Relaxed point defects in V2C (Pbcn)

Each is one defect in a periodic cell, named by the atoms that it adds and removes. Nearby atoms may have rearranged, and its site needn't be the most stable one. Unless it was free, the lattice is the bulk crystal's, which may come from another functional.

One interstitial C atom (C25V48), relaxed in r2SCAN with the lattice free:
73
Lattice="9.0402 -11.5028 -0.0059 13.563 -17.2547 -5.0158 13.5612 0.0007 -0.0074" pbc="T T T"
V 23.771 -25.216 -4.652
V 32.819 -25.211 -4.665
V 28.279 -25.22 -4.642
V 19.181 -22.336 -4.648
V 23.696 -22.33 -4.63
V 28.239 -22.34 -4.642
V 19.241 -19.458 -4.643
V 28.305 -19.476 -4.627
V 23.711 -19.403 -4.645
V 14.676 -16.583 -4.646
V 19.172 -16.586 -4.648
V 23.682 -16.579 -4.648
C 20.354 -23.727 -3.783
C 24.861 -23.725 -3.777
C 29.396 -23.725 -3.789
C 18.085 -20.85 -3.775
C 22.591 -20.854 -3.762
C 27.132 -20.87 -3.774
C 15.827 -17.977 -3.77
C 20.33 -17.974 -3.766
C 24.857 -17.972 -3.76
C 13.567 -15.111 -3.777
C 18.076 -15.105 -3.767
C 22.613 -15.102 -3.783
V 16.917 -19.462 -2.895
V 21.43 -19.457 -2.889
V 25.969 -19.474 -2.912
V 16.98 -16.586 -2.9
V 21.504 -16.576 -2.913
V 26.025 -16.588 -2.912
V 12.407 -13.71 -2.907
V 16.901 -13.717 -2.916
V 21.499 -13.652 -2.899
V 12.471 -10.838 -2.891
V 16.97 -10.831 -2.89
V 21.533 -10.824 -2.903
V 23.79 -15.058 -2.165
V 14.66 -17.929 -2.138
V 19.179 -17.927 -2.137
V 23.692 -17.926 -2.137
V 14.721 -15.056 -2.142
V 19.193 -15.069 -2.086
V 10.151 -12.165 -2.147
V 14.652 -12.173 -2.142
V 19.229 -12.219 -2.117
V 10.211 -9.299 -2.138
V 14.724 -9.296 -2.137
V 19.246 -9.304 -2.134
C 13.562 -13.662 -1.27
C 17.93 -13.653 -1.272
C 22.757 -13.657 -1.263
C 20.344 -13.64 -1.268
C 11.309 -10.781 -1.266
C 15.812 -10.779 -1.263
C 20.347 -10.766 -1.269
C 9.044 -7.908 -1.264
C 13.562 -7.906 -1.255
C 18.081 -7.907 -1.275
C 6.777 -5.034 -1.262
C 11.3 -5.037 -1.261
C 15.831 -5.04 -1.267
V 12.469 -12.177 -0.393
V 16.976 -12.16 -0.38
V 21.461 -12.219 -0.418
V 7.881 -9.299 -0.393
V 12.398 -9.302 -0.392
V 16.913 -9.297 -0.396
V 7.954 -6.418 -0.394
V 12.46 -6.426 -0.393
V 16.991 -6.427 -0.399
V 3.36 -3.551 -0.391
V 7.857 -3.553 -0.366
V 12.452 -3.569 -0.442
